Relaxed surfaces of HgBe2Te3 (Pmn21)

Miller indices refer to the conventional cell with roughly a = 4.1 Å, b = 25.2 Å, c = 5.9 Å. A slab's termination, or an adsorbate's site, needn't be the most stable one. Unless it was free, the lattice is the bulk crystal's, which may come from another functional.

A (010) slab (8 Be, 4 Hg and 12 Te atoms), relaxed in r2SCAN+rVV10:
24
Lattice="4.1431 0 0 0 5.9418 0 0 0 36.98" pbc="T T F"
Te 0 0.941 6.89
Hg 2.072 2.567 7.674
Be 0 0.025 9.133
Te 2.072 4.628 9.465
Te 0 1.625 11.037
Be 2.072 2.972 11.284
Hg 0 0.051 13.337
Te 2.072 4.099 13.424
Be 2.072 2.954 15.569
Te 0 1.584 15.675
Te 2.072 4.53 17.472
Be 0 0.018 17.554
Be 2.072 2.988 19.426
Te 0 1.559 19.508
Te 2.072 4.555 21.305
Be 0 5.925 21.411
Te 0 1.129 23.556
Hg 2.072 3.022 23.643
Be 0 0.002 25.696
Te 2.072 4.596 25.943
Te 0 1.657 27.515
Be 2.072 2.996 27.847
Hg 0 5.538 29.306
Te 2.072 3.912 30.09

A (100) slab (24 Be, 12 Hg and 36 Te atoms), relaxed in r2SCAN+rVV10:
72
Lattice="5.9418 0 0 0 25.2354 0 0 0 24.6178" pbc="T T F"
Te 4.107 23.933 6.492
Te 4.014 7.522 6.826
Te 4.559 15.314 7.034
Te 4.58 20.141 6.966
Te 4.564 3.626 7.053
Te 4.496 11.478 7.272
Hg 3.267 1.197 7.366
Hg 3.335 17.737 7.485
Be 3.216 21.999 7.552
Be 3.201 5.462 7.705
Be 3.222 9.54 7.811
Be 3.302 13.462 7.804
Hg 5.667 23.968 8.834
Te 1.026 1.249 9.044
Te 1.01 17.736 9.019
Hg 5.725 7.441 9.063
Be 5.825 15.547 9.116
Be 5.812 19.919 9.064
Be 5.78 3.372 9.154
Te 1.493 21.787 9.191
Te 1.477 5.208 9.335
Be 5.877 11.619 9.301
Te 1.435 13.607 9.291
Te 1.449 9.695 9.394
Hg 2.874 17.786 11.15
Te 4.461 15.466 11.183
Te 4.482 20.086 11.165
Te 4.05 23.996 11.153
Hg 2.773 1.279 11.257
Te 4.479 3.505 11.282
Te 4.029 7.481 11.34
Te 4.425 11.564 11.333
Be 2.916 13.554 11.299
Be 2.827 21.916 11.267
Be 2.838 5.354 11.398
Be 2.863 9.617 11.417
Be 5.833 15.618 13.201
Be 5.809 19.881 13.219
Be 5.887 11.682 13.319
Te 1.454 13.672 13.284
Te 1.058 17.755 13.278
Te 1.508 21.73 13.336
Be 5.798 3.319 13.351
Te 1.49 9.769 13.434
Hg 5.744 23.957 13.361
Te 1.079 1.239 13.465
Te 1.511 5.149 13.453
Hg 5.844 7.449 13.468
Te 4.42 15.54 15.224
Te 4.406 11.629 15.327
Be 2.906 13.616 15.317
Te 4.448 20.028 15.282
Te 4.464 3.449 15.427
Be 2.854 9.688 15.502
Be 2.809 21.864 15.464
Be 2.841 5.317 15.554
Te 3.98 7.499 15.599
Hg 2.755 17.794 15.555
Te 3.997 23.986 15.574
Hg 2.697 1.268 15.784
Be 0.331 11.774 16.814
Be 0.251 15.695 16.807
Be 0.23 19.773 16.913
Be 0.245 3.236 17.065
Hg 0.364 7.499 17.133
Te 1.526 13.757 17.346
Hg 0.296 24.039 17.252
Te 1.588 9.921 17.584
Te 1.593 21.609 17.565
Te 1.61 5.095 17.651
Te 1.043 17.713 17.792
Te 1.136 1.302 18.126
